Relaxed crystal structures

AgZnAlO3 (P4/nmm), relaxed in r2SCAN:
{"group": "P4/nmm", "origin": 2, "cell": {"a": 3.66, "c": 10.354}, "sites": [["Ag", "2c", 0.25, 0.25, 0.2141], ["Zn", "2c", 0.25, 0.25, 0.926], ["Al", "2c", 0.25, 0.25, 0.5665], ["O", "2a", 0.75, 0.25, 0], ["O", "2b", 0.75, 0.25, 0.5], ["O", "2c", 0.25, 0.25, 0.7306]]}

AgZnAlO3 (R3m), relaxed in r2SCAN:
{"group": "R3m", "cell": {"a": 2.968, "c": 26.663}, "sites": [["Ag", "3a", 0, 0, 0], ["Al", "3a", 0, 0, 0.7806], ["Zn", "3a", 0, 0, 0.5564], ["O", "3a", 0, 0, 0.0798], ["O", "3a", 0, 0, 0.4835], ["O", "3a", 0, 0, 0.9215]]}

AgZnAlO3 (P21), relaxed in r2SCAN:
{"group": "P2_1", "cell": {"a": 8.255, "b": 5.316, "c": 6.808, "beta": 97.48}, "sites": [["Ag", "2a", 0.0355, 0.4742, 0.1172], ["Ag", "2a", 0.2775, 0, 0.7214], ["Al", "2a", 0.0461, 0.4949, 0.6319], ["Al", "2a", 0.2966, -0.0087, 0.2195], ["Zn", "2a", 0.382, 0.49, 0.9806], ["Zn", "2a", 0.383, 0.4919, 0.4766], ["O", "2a", 0.0866, 0.9137, 0.1945], ["O", "2a", 0.0129, 0.8136, 0.5786], ["O", "2a", 0.2571, 0.4456, 0.711], ["O", "2a", 0.3183, 0.3233, 0.2187], ["O", "2a", 0.3939, 0.8573, 0.0284], ["O", "2a", 0.3954, 0.86, 0.4412]]}

AgZnAlO3 (Cm), relaxed in r2SCAN:
{"group": "Cm", "cell": {"a": 5.231, "b": 9.022, "c": 8.958, "beta": 102}, "sites": [["Ag", "2a", 0, 0, 0], ["Ag", "4b", -0.0028, 0.334, 0.0015], ["O", "2a", 0.1141, 0, 0.2372], ["O", "4b", 0.0632, 0.3228, 0.2364], ["Zn", "2a", 0.7848, 0, 0.3351], ["Al", "4b", 0.7816, 0.3321, 0.3443], ["O", "2a", 0.4613, 0, 0.4764], ["O", "4b", 0.5004, 0.3198, 0.4554], ["Al", "2a", 0.5478, 0, 0.6759], ["Zn", "4b", 0.5486, 0.3329, 0.6676], ["O", "2a", 0.8877, 0, 0.7518], ["O", "4b", 0.9245, 0.3444, 0.7576]]}

AgZnAlO3 (P3), relaxed in r2SCAN:
{"group": "P3", "cell": {"a": 5.695, "c": 28.749}, "sites": [["Ag", "1a", 0, 0, 0.997], ["Ag", "3d", 0.4725, -0.0001, 0.0003], ["O", "1a", 0, 0, 0.0732], ["O", "3d", 0.5019, -0.0003, 0.0731], ["Al", "1b", "1/3", "2/3", 0.1074], ["Al", "3d", 0.8336, 0.6677, 0.1071], ["O", "1c", "2/3", "1/3", 0.1399], ["O", "3d", 0.1666, 0.3337, 0.1402], ["Ag", "1c", "2/3", "1/3", 0.214], ["Ag", "3d", 0.1666, 0.3334, 0.2141], ["O", "1c", "2/3", "1/3", 0.287], ["O", "3d", 0.1667, 0.3334, 0.2871], ["Al", "1a", 0, 0, 0.3211], ["Al", "3d", 0.5, 0, 0.3211], ["O", "1b", "1/3", "2/3", 0.3541], ["O", "3d", 0.8333, 0.6667, 0.354], ["Ag", "1b", "1/3", "2/3", 0.4282], ["Ag", "3d", 0.8344, 0.6665, 0.428], ["O", "1b", "1/3", "2/3", 0.501], ["O", "3d", 0.8357, 0.6659, 0.5007], ["Al", "1c", "2/3", "1/3", 0.5351], ["Al", "3d", 0.1687, 0.3317, 0.5348], ["O", "1a", 0, 0, 0.5687], ["O", "3d", 0.4886, 0.0008, 0.5684], ["Zn", "3d", 0.3361, 0.002, 0.6323], ["O", "3d", 0.6726, -0.0007, 0.6572], ["Zn", "3d", 0.6684, -0.0002, 0.7239], ["O", "3d", 0.3349, 0.0001, 0.748], ["Zn", "3d", 0.334, 0, 0.8148], ["O", "3d", 0.6674, 0, 0.8387], ["Zn", "3d", 0.6669, 0, 0.9055], ["O", "3d", 0.3339, 0, 0.9297]]}

AgZnAlO3 (Cm), relaxed in r2SCAN:
{"group": "Cm", "cell": {"a": 10.416, "b": 6.006, "c": 8.961, "beta": 101.48}, "sites": [["Ag", "2a", 0, 0, 0], ["Ag", "2a", 0.4974, 0, -0.007], ["Ag", "4b", 0.2476, 0.2498, -0.0012], ["O", "2a", 0.0423, 0, 0.2348], ["O", "2a", 0.5498, 0, 0.2305], ["O", "4b", 0.2815, 0.2652, 0.2364], ["Zn", "2a", 0.3895, 0, 0.3341], ["Al", "2a", 0.8894, 0, 0.3399], ["Al", "4b", 0.1385, 0.2521, 0.34], ["O", "2a", 0.2317, 0, 0.4708], ["O", "2a", 0.7405, 0, 0.4544], ["O", "4b", 0.4967, 0.2669, 0.4488], ["Al", "2a", 0.2732, 0, 0.6717], ["Zn", "2a", 0.7766, 0, 0.6699], ["Zn", "4b", 0.5234, 0.2535, 0.6624], ["O", "2a", 0.4438, 0, 0.7453], ["O", "4b", 0.2108, 0.2342, 0.7533], ["O", "2a", 0.959, 0, 0.7645]]}

AgZnAlO3 (P1), relaxed in r2SCAN:
{"group": "P1", "cell": {"a": 5.709, "b": 5.713, "c": 31.189, "alpha": 89.52, "beta": 90.78, "gamma": 119.97}, "sites": [["Ag", "1a", 0, 0, 0.997], ["Ag", "1a", 0.5158, -0.0001, -0.0029], ["Ag", "1a", 0.0318, 0.5159, -0.003], ["Ag", "1a", 0.5158, 0.4839, -0.003], ["O", "1a", 0.0222, -0.0013, 0.0654], ["O", "1a", 0.5209, -0.0013, 0.0664], ["O", "1a", 0.0193, 0.4973, 0.0654], ["O", "1a", 0.5208, 0.5002, 0.0654], ["Al", "1a", 0.3561, 0.6654, 0.096], ["Al", "1a", 0.8562, 0.665, 0.0959], ["Al", "1a", 0.3566, 0.1651, 0.096], ["Al", "1a", 0.8559, 0.1646, 0.096], ["O", "1a", 0.6921, 0.3325, 0.1273], ["O", "1a", 0.1917, 0.3314, 0.1271], ["O", "1a", 0.6925, 0.831, 0.1273], ["O", "1a", 0.1905, 0.8305, 0.1273], ["Ag", "1a", 0.6963, 0.3306, 0.1946], ["Ag", "1a", 0.1963, 0.3305, 0.1945], ["Ag", "1a", 0.6965, 0.8305, 0.1946], ["Ag", "1a", 0.1962, 0.8303, 0.1946], ["O", "1a", 0.701, 0.3295, 0.2627], ["O", "1a", 0.2011, 0.3296, 0.2626], ["O", "1a", 0.701, 0.8297, 0.2627], ["O", "1a", 0.2012, 0.8297, 0.2627], ["Al", "1a", 0.0365, -0.004, 0.293], ["Al", "1a", 0.5365, -0.0041, 0.2931], ["Al", "1a", 0.0365, 0.4959, 0.293], ["Al", "1a", 0.5364, 0.4959, 0.293], ["O", "1a", 0.3719, 0.6621, 0.3243], ["O", "1a", 0.8719, 0.6623, 0.3242], ["O", "1a", 0.3719, 0.1623, 0.3243], ["O", "1a", 0.8721, 0.1624, 0.3243], ["Ag", "1a", 0.3767, 0.6621, 0.3917], ["Ag", "1a", 0.8778, 0.6613, 0.3913], ["Ag", "1a", 0.3768, 0.1622, 0.3917], ["Ag", "1a", 0.8752, 0.1602, 0.3916], ["O", "1a", 0.3823, 0.6643, 0.46], ["O", "1a", 0.8852, 0.6603, 0.4592], ["O", "1a", 0.3822, 0.1618, 0.4601], ["O", "1a", 0.8758, 0.1562, 0.4598], ["Al", "1a", 0.7176, 0.3293, 0.4903], ["Al", "1a", 0.2178, 0.3264, 0.4893], ["Al", "1a", 0.7189, 0.828, 0.4895], ["Al", "1a", 0.2128, 0.8243, 0.4905], ["O", "1a", 0.05, -0.0113, 0.5224], ["O", "1a", 0.5392, -0.0044, 0.524], ["O", "1a", 0.0498, 0.479, 0.5217], ["O", "1a", 0.5662, 0.509, 0.5213], ["Al", "1a", 0.4904, 0.0053, 0.5812], ["Zn", "1a", 0.1467, 0.3374, 0.5788], ["Zn", "1a", 0.8227, 0.6788, 0.5757], ["O", "1a", 0.793, 0.0057, 0.5994], ["O", "1a", 0.1855, 0.7076, 0.5987], ["O", "1a", 0.4816, 0.3018, 0.5986], ["Zn", "1a", 0.8227, 0.0037, 0.6646], ["Zn", "1a", 0.1627, 0.6769, 0.6639], ["Zn", "1a", 0.4923, 0.3333, 0.6635], ["O", "1a", 0.494, 0.0045, 0.6819], ["O", "1a", 0.1605, 0.3392, 0.6779], ["O", "1a", 0.8257, 0.6696, 0.6783], ["Zn", "1a", 0.498, 0.0038, 0.7471], ["Zn", "1a", 0.1651, 0.3376, 0.7433], ["Zn", "1a", 0.8309, 0.6696, 0.7436], ["O", "1a", 0.8379, 0.0038, 0.7601], ["O", "1a", 0.1611, 0.6652, 0.7603], ["O", "1a", 0.4988, 0.3415, 0.7603], ["Zn", "1a", 0.838, 0.0028, 0.8253], ["Zn", "1a", 0.1697, 0.6685, 0.8255], ["Zn", "1a", 0.5036, 0.3367, 0.8255], ["O", "1a", 0.5045, 0.0025, 0.8364], ["O", "1a", 0.1712, 0.3357, 0.8429], ["O", "1a", 0.8381, 0.6693, 0.8428], ["Ag", "1a", 0.5089, 0.0017, 0.9132], ["Zn", "1a", 0.1754, 0.3348, 0.9067], ["Zn", "1a", 0.8424, 0.6687, 0.9066], ["O", "1a", 0.9006, 0.0014, 0.9316], ["O", "1a", 1.1209, 0.6115, 0.9316], ["O", "1a", 0.5109, 0.3915, 0.9315]]}

AgZnAlO3 (C2/m), relaxed in r2SCAN:
{"group": "C2/m", "cell": {"a": 5.244, "b": 9.049, "c": 17.869, "beta": 101.93}, "sites": [["Zn", "2a", 0, 0, 0], ["Al", "4g", 0, 0.3307, 0], ["O", "4i", 0.6709, 0, 0.0625], ["O", "8j", 0.7181, 0.323, 0.0541], ["Al", "4i", 0.7624, 0, 0.164], ["Zn", "8j", 0.7677, 0.3327, 0.1627], ["O", "4i", 0.1, 0, 0.1996], ["O", "8j", 0.1404, 0.3448, 0.2036], ["Ag", "4i", 0.2126, 0, 0.3267], ["Ag", "8j", 0.2154, 0.3337, 0.3282], ["O", "4i", 0.3222, 0, 0.444], ["O", "8j", 0.2809, 0.3198, 0.4446], ["Zn", "2c", 0, 0, 0.5], ["Al", "4h", 0, 0.3336, 0.5]]}

AgZnAlO3 (P21/m), relaxed in r2SCAN:
{"group": "P2_1/m", "cell": {"a": 8.76, "b": 2.954, "c": 21.255, "beta": 90.43}, "sites": [["Ag", "2e", 0.0231, 0.25, 0.0602], ["Ag", "2e", 0.0349, 0.25, 0.3096], ["Ag", "2e", 0.9472, 0.25, 0.5671], ["Ag", "2e", 0.9692, 0.25, 0.8149], ["Zn", "2e", 0.3542, 0.25, 0.1342], ["Zn", "2e", 0.3669, 0.25, 0.399], ["Zn", "2e", 0.6445, 0.25, 0.7335], ["Zn", "2e", 0.7169, 0.25, 0.4608], ["Al", "2e", 0.3074, 0.25, 0.6552], ["Al", "2e", 0.3215, 0.25, 0.8868], ["Al", "2e", 0.6449, 0.25, 0.9979], ["Al", "2e", 0.6853, 0.25, 0.2286], ["O", "2e", 0.1818, 0.25, 0.5821], ["O", "2e", 0.2079, 0.25, 0.8117], ["O", "2e", 0.2696, 0.25, 0.0471], ["O", "2e", 0.2734, 0.25, 0.3157], ["O", "2e", 0.4225, 0.25, 0.7324], ["O", "2e", 0.4545, 0.25, 0.9555], ["O", "2e", 0.573, 0.25, 0.1529], ["O", "2e", 0.5823, 0.25, 0.3835], ["O", "2e", 0.7069, 0.25, 0.5492], ["O", "2e", 0.7314, 0.25, 0.8183], ["O", "2e", 0.7785, 0.25, 0.0692], ["O", "2e", 0.7956, 0.25, 0.3045]]}

AgZnAlO3 (P21/m), relaxed in r2SCAN:
{"group": "P2_1/m", "cell": {"a": 8.772, "b": 2.954, "c": 31.621, "beta": 90.58}, "sites": [["Ag", "2e", 0.019, 0.25, 0.0405], ["Ag", "2e", 0.0207, 0.75, 0.1239], ["Ag", "2e", 0.018, 0.25, 0.2072], ["Ag", "2e", 0.0187, 0.75, 0.2901], ["Ag", "2e", 0.0282, 0.25, 0.3725], ["Ag", "2e", 0.0548, 0.75, 0.4547], ["Zn", "2e", 0.349, 0.25, 0.0871], ["Zn", "2e", 0.3431, 0.75, 0.1741], ["Zn", "2e", 0.3413, 0.25, 0.2615], ["Zn", "2e", 0.3488, 0.75, 0.3489], ["Zn", "2e", 0.3703, 0.25, 0.4362], ["Zn", "2e", 0.7221, 0.25, 0.4703], ["Al", "2e", 0.3545, 0.75, -0.0004], ["Al", "2e", 0.6721, 0.75, 0.0782], ["Al", "2e", 0.674, 0.25, 0.1562], ["Al", "2e", 0.6721, 0.75, 0.2348], ["Al", "2e", 0.6754, 0.25, 0.3136], ["Al", "2e", 0.689, 0.75, 0.3923], ["O", "2e", 0.2653, 0.25, 0.0285], ["O", "2e", 0.2573, 0.75, 0.1172], ["O", "2e", 0.2557, 0.25, 0.205], ["O", "2e", 0.2569, 0.75, 0.293], ["O", "2e", 0.2663, 0.25, 0.3816], ["O", "2e", 0.2942, 0.75, 0.4705], ["O", "2e", 0.5413, 0.75, 0.0308], ["O", "2e", 0.5646, 0.25, 0.1042], ["O", "2e", 0.5638, 0.75, 0.1816], ["O", "2e", 0.5628, 0.25, 0.261], ["O", "2e", 0.5683, 0.75, 0.3409], ["O", "2e", 0.5805, 0.25, 0.4195], ["O", "2e", 0.774, 0.25, 0.0493], ["O", "2e", 0.7821, 0.75, 0.1297], ["O", "2e", 0.7784, 0.25, 0.2087], ["O", "2e", 0.7789, 0.75, 0.2871], ["O", "2e", 0.7883, 0.25, 0.3649], ["O", "2e", 0.8204, 0.75, 0.4409]]}
